Relaxed crystal structures

Ba2OsH6 (Fm-3m), relaxed in r2SCAN:
{"group": "Fm-3m", "cell": {"a": 8.056}, "sites": [["Ba", "8c", 0.25, 0.25, 0.25], ["Os", "4a", 0, 0, 0], ["H", "24e", 0.215, 0, 0]]}

K2OsSnH6 (Fm-3m), relaxed in r2SCAN:
{"group": "Fm-3m", "cell": {"a": 7.992}, "sites": [["K", "8c", 0.25, 0.25, 0.25], ["Sn", "4b", 0.5, 0.5, 0.5], ["Os", "4a", 0, 0, 0], ["H", "24e", 0.2195, 0, 0]]}

K2OsSnH6 (P3m1), relaxed in r2SCAN:
{"group": "P3m1", "cell": {"a": 5.826, "c": 8.321}, "sites": [["Os", "1a", 0, 0, 0], ["Sn", "1a", 0, 0, 0.2959], ["K", "1b", "1/3", "2/3", 0.815], ["K", "1c", "2/3", "1/3", 0.067], ["H", "3d", 0.1579, -0.1579, 0.0668], ["H", "3d", -0.1241, 0.1241, 0.8639]]}

Mg3OsH6 (P63/mmc), relaxed in r2SCAN:
{"group": "P6_3/mmc", "cell": {"a": 4.708, "c": 10.827}, "sites": [["Os", "2a", 0, 0, 0], ["Mg", "2b", 0, 0, 0.25], ["Mg", "4f", "1/3", "2/3", 0.0956], ["H", "12k", 0.8279, 0.6558, 0.0877]]}

Ca3OsH6 (Cmc21), relaxed in r2SCAN:
{"group": "Cmc2_1", "cell": {"a": 5.179, "b": 8.995, "c": 12.089}, "sites": [["Os", "4a", 0, -0.0055, 0], ["Ca", "4a", 0, 0.0118, 0.2509], ["Ca", "4a", 0, 0.324, 0.0614], ["Ca", "4a", 0, 0.6659, 0.9304], ["H", "4a", 0, 0.2936, 0.2462], ["H", "4a", 0, 0.8405, 0.0877], ["H", "8b", 0.2354, 0.0767, 0.0806], ["H", "8b", 0.2349, 0.9215, 0.9149]]}

Mg3OsH6 (Cmc21), relaxed in r2SCAN:
{"group": "Cmc2_1", "cell": {"a": 4.711, "b": 8.45, "c": 10.416}, "sites": [["Os", "4a", 0, -0.0154, 0], ["Mg", "4a", 0, -0.049, 0.2537], ["Mg", "4a", 0, 0.3102, 0.0577], ["Mg", "4a", 0, 0.655, 0.9265], ["H", "4a", 0, 0.3388, 0.2429], ["H", "4a", 0, 0.8166, 0.0891], ["H", "8b", 0.2485, 0.0685, 0.096], ["H", "8b", 0.2467, 0.9093, 0.8981]]}

LiMg2OsH5 (Cmc21), relaxed in r2SCAN:
{"group": "Cmc2_1", "cell": {"a": 4.729, "b": 8.525, "c": 10.382}, "sites": [["Os", "4a", 0, -0.0312, 0], ["Li", "4a", 0, -0.0286, 0.2519], ["Mg", "4a", 0, 0.2957, 0.0183], ["Mg", "4a", 0, 0.6327, 0.955], ["H", "4a", 0, 0.8095, 0.0965], ["H", "8b", 0.246, 0.0346, 0.1058], ["H", "8b", 0.2447, 0.9246, 0.8848]]}

NaMg2OsH5 (Cmc21), relaxed in r2SCAN:
{"group": "Cmc2_1", "cell": {"a": 4.755, "b": 8.561, "c": 11.866}, "sites": [["Os", "4a", 0, -0.0357, 0], ["Na", "4a", 0, -0.0399, 0.2528], ["Mg", "4a", 0, 0.2915, 0.0118], ["Mg", "4a", 0, 0.627, 0.9661], ["H", "4a", 0, 0.8064, 0.0846], ["H", "8b", 0.2444, 0.0307, 0.0926], ["H", "8b", 0.2441, 0.9193, 0.8996]]}

LiMg2OsH5 (P4/nmm), relaxed in r2SCAN:
{"group": "P4/nmm", "origin": 2, "cell": {"a": 4.738, "c": 6.994}, "sites": [["Mg", "2a", 0.75, 0.25, 0], ["Mg", "2b", 0.75, 0.25, 0.5], ["Os", "2c", 0.25, 0.25, 0.2587], ["Li", "2c", 0.25, 0.25, 0.8174], ["H", "2c", 0.25, 0.25, 0.4987], ["H", "8j", 0.4999, 0.4999, 0.2672]]}

LiMg2OsH5 (I4mm), relaxed in r2SCAN:
{"group": "I4mm", "cell": {"a": 4.72, "c": 7.085}, "sites": [["Os", "2a", 0, 0, 0], ["Li", "2a", 0, 0, 0.5733], ["Mg", "4b", 0, 0.5, 0.2723], ["H", "2a", 0, 0, 0.2382], ["H", "8c", 0.2505, 0.2505, -0.0169]]}

Ca5Os2H12 (Cm), relaxed in r2SCAN:
{"group": "Cm", "cell": {"a": 8.874, "b": 5.168, "c": 10.367, "beta": 99.79}, "sites": [["Os", "2a", 0, 0, 0], ["Os", "2a", 0.7526, 0, 0.4114], ["Ca", "2a", 0.6891, 0, 0.0901], ["Ca", "2a", 0.3191, 0, 0.9222], ["Ca", "2a", 0.0633, 0, 0.2963], ["Ca", "2a", 0.4302, 0, 0.4889], ["Ca", "2a", 0.8819, 0, 0.7169], ["H", "2a", 0.1791, 0, 0.0982], ["H", "4b", 0.94, 0.2326, 0.0988], ["H", "4b", 0.0537, 0.2334, 0.8988], ["H", "2a", 0.9358, 0, 0.5007], ["H", "4b", 0.6943, 0.2339, 0.5101], ["H", "2a", 0.5769, 0, 0.3142], ["H", "4b", 0.8077, 0.2304, 0.31], ["H", "2a", 0.3829, 0, 0.7009]]}

Mg3OsH6 (Amm2), relaxed in r2SCAN:
{"group": "Amm2", "cell": {"a": 10.407, "b": 4.715, "c": 8.449}, "sites": [["Os", "4c", 0.2507, 0, 0.985], ["Mg", "2a", 0, 0, 0.0619], ["Mg", "2b", 0.5, 0, 0.9741], ["Mg", "4c", 0.3094, 0, 0.311], ["Mg", "4c", 0.1791, 0, 0.6557], ["H", "2a", 0, 0, 0.6496], ["H", "2b", 0.5, 0, 0.3176], ["H", "4c", 0.3424, 0, 0.8191], ["H", "8f", 0.3449, 0.2526, 0.0698], ["H", "8f", 0.148, 0.2441, 0.9104]]}

Mg3OsH6 (Cc), relaxed in r2SCAN:
{"group": "Cc", "cell": {"a": 4.879, "b": 8.219, "c": 10.389, "beta": 92.89}, "sites": [["Os", "4a", 0, 0.0095, 0], ["Mg", "4a", 0.109, 0.0022, 0.254], ["Mg", "4a", 1.0013, 0.3474, 0.0567], ["Mg", "4a", 0.0147, 0.6771, 0.9264], ["H", "4a", 0.9622, 0.3589, 0.2435], ["H", "4a", 0.0235, 0.8419, 0.0948], ["H", "4a", 0.26, 0.1043, 0.0859], ["H", "4a", 0.7693, 0.0848, 0.1004], ["H", "4a", -0.0264, 0.1706, 0.8976], ["H", "4a", 0.7633, 0.9169, 0.9005]]}

Mg3OsH6 (Cm), relaxed in r2SCAN:
{"group": "Cm", "cell": {"a": 8.271, "b": 4.824, "c": 5.439, "beta": 112.06}, "sites": [["Os", "2a", 0, 0, 0], ["Mg", "2a", 0.0504, 0, 0.5271], ["Mg", "2a", 0.3563, 0, 0.1204], ["Mg", "2a", 0.6235, 0, 0.867], ["H", "2a", 0.5085, 0, 0.4911], ["H", "2a", 0.8659, 0, 0.1714], ["H", "4b", 0.1328, 0.2407, 0.2042], ["H", "4b", 0.8708, 0.2377, 0.7844]]}
